Relaxed structures: Fm-3m MgO(100) on Fm-3m Xe(100)

2 cells of MgO(100) on 1 of Xe(100), with [010] along [011]; the film is strained by +3.4% and +3.4% in the plane and −1.6% along its normal. The learned potential PET-MAD placed the film on the substrate, for up to three pairs of terminations. DFT then relaxed up to 6 Å on each side of the interface, with the rest of the substrate held and the rest of the film rigid, and the same atoms of each slab alone.

The interface (18 Mg, 18 O and 6 Xe atoms), relaxed in r2SCAN+rVV10:
42
Lattice="4.3282 0 0 0 4.3282 0 0 0 50.4" pbc="T T F"
Xe 2.141 2.17 7.573
Xe 4.317 4.323 10.731
Xe 2.164 2.164 13.851
Xe 0 0 16.911
Xe 2.145 2.164 19.965
Xe 4.292 0.008 22.998
O 2.041 0.048 26.312
O 4.205 2.212 26.312
Mg 4.204 0.048 26.356
Mg 2.041 2.212 26.358
Mg 2.041 0.048 28.394
O 4.205 0.048 28.403
O 2.041 2.212 28.403
Mg 4.205 2.212 28.394
O 2.041 0.048 30.461
Mg 4.205 0.048 30.461
Mg 2.04 2.212 30.461
O 4.204 2.212 30.461
Mg 2.04 0.048 32.523
O 4.204 0.048 32.523
O 2.04 2.212 32.523
Mg 4.204 2.212 32.523
O 2.04 0.048 34.582
Mg 4.204 0.048 34.582
Mg 2.04 2.212 34.582
O 4.204 2.212 34.582
Mg 2.04 0.048 36.641
O 4.204 0.048 36.641
O 2.04 2.212 36.641
Mg 4.204 2.212 36.641
O 2.039 0.046 38.689
Mg 4.202 0.047 38.703
Mg 2.037 2.211 38.703
O 4.203 2.21 38.689
O 4.202 0.045 40.747
O 2.038 2.209 40.747
Mg 2.041 0.047 40.765
Mg 4.205 2.211 40.765
O 2.04 0.045 42.839
Mg 4.205 0.045 42.815
Mg 2.041 2.209 42.815
O 4.204 2.209 42.839

The strained slab of Fm-3m MgO(100) alone (18 Mg and 18 O atoms), relaxed in r2SCAN+rVV10:
36
Lattice="4.3282 0 0 0 4.3282 0 0 0 30.24" pbc="T T F"
O 2.038 0.051 6.851
Mg 4.202 0.051 6.895
Mg 2.038 2.215 6.895
O 4.202 2.215 6.851
Mg 2.038 0.051 8.933
O 4.202 0.051 8.941
O 2.038 2.215 8.941
Mg 4.202 2.215 8.933
O 2.038 0.051 10.999
Mg 4.202 0.051 11
Mg 2.038 2.215 11
O 4.202 2.215 10.999
Mg 2.038 0.051 13.061
O 4.202 0.051 13.061
O 2.038 2.216 13.061
Mg 4.202 2.216 13.061
O 2.038 0.051 15.12
Mg 4.202 0.051 15.12
Mg 2.038 2.216 15.12
O 4.202 2.216 15.12
Mg 2.038 0.051 17.179
O 4.202 0.051 17.179
O 2.038 2.216 17.179
Mg 4.202 2.216 17.179
O 2.036 0.05 19.227
Mg 4.199 0.05 19.241
Mg 2.035 2.214 19.241
O 4.2 2.214 19.227
O 4.2 0.049 21.285
Mg 2.039 0.051 21.303
O 2.036 2.213 21.285
Mg 4.203 2.215 21.303
O 2.037 0.049 23.377
Mg 4.202 0.049 23.353
Mg 2.038 2.213 23.353
O 4.201 2.213 23.377
